Bi4S3O4 (Amm2)

Bi4S3O4 was built from Bi4Se3O4 (Amm2; itself a constructed crystal) by replacing Se by S.

Structure relaxed by r2SCAN in our DFT code. Also run on that structure: the hybrid HSE12+SOC (our DFT code). Relaxed separately: the hybrid HSE06 (our DFT code) and PBEsol (our DFT code).

Computing times, on virtual CPUs of a shared AMD EPYC server
Method | k-points | One run
r2SCAN (our DFT code) | 4×9×9 | 3.3 min on 1 CPU
PBEsol (our DFT code) | 4×9×9 | 2 min on 1 CPU
SCAN+rVV10 (VASP) | 4×9×9 | not given
LAK (VASP) | 4×9×9 | not given
HSE12+SOC (our DFT code) | 2×5×5 | 7.7 min on 6 CPUs
HSE06 (our DFT code) | 4×9×9 | 95 s on 8 CPUs
One run is the wall time to compute the 11-atom cell from scratch, at fixed geometry with those k-points, plus any analysis of its bands, orbitals and charges, which differs between methods.

The formation energy's elemental references include the S8 molecule. HSE12 is a refit of the screened hybrid HSE06, with more exact exchange.

The crystal is orthorhombic, Amm2 (No. 38), with a = 8.236 Å, b = 3.869 Å, c = 12.921 Å. Its sites are O 2a (0, 0, 0.5848), 2b (1/2, 0, 0.6140), 4c (0.241, 0, 0.0865); S 2a (0, 0, 0.2985), 4c (0.372, 0, 0.3476); Bi 2a (0, 0, 0.9977), 2b (1/2, 0, 0.0163), 4c (0.230, 0, 0.6956).

Property | r2SCAN | HSE06 | PBEsol | HSE12+SOC
Band gap (eV) | 1.57 | 2.03 | 1.20 | 1.78
Formation energy (eV/atom) | −0.934 | −0.785 | −0.925 | n/a
Volume per atom (Å³) | 18.72 | 18.58 | 18.31 | n/a
Harmonic-mean electron mass (m_e) | 0.478 | n/a | 0.419 | n/a
Highest TO phonon at Γ (cm⁻¹) | 452 | n/a | 441 | n/a

In r2SCAN the gap is indirect; the valence edge is mainly S p; the conduction edge is mainly Bi p.

At 0 K, r2SCAN finds a vibration that is very soft or unstable, though PBEsol finds no imaginary vibration at the zone centre.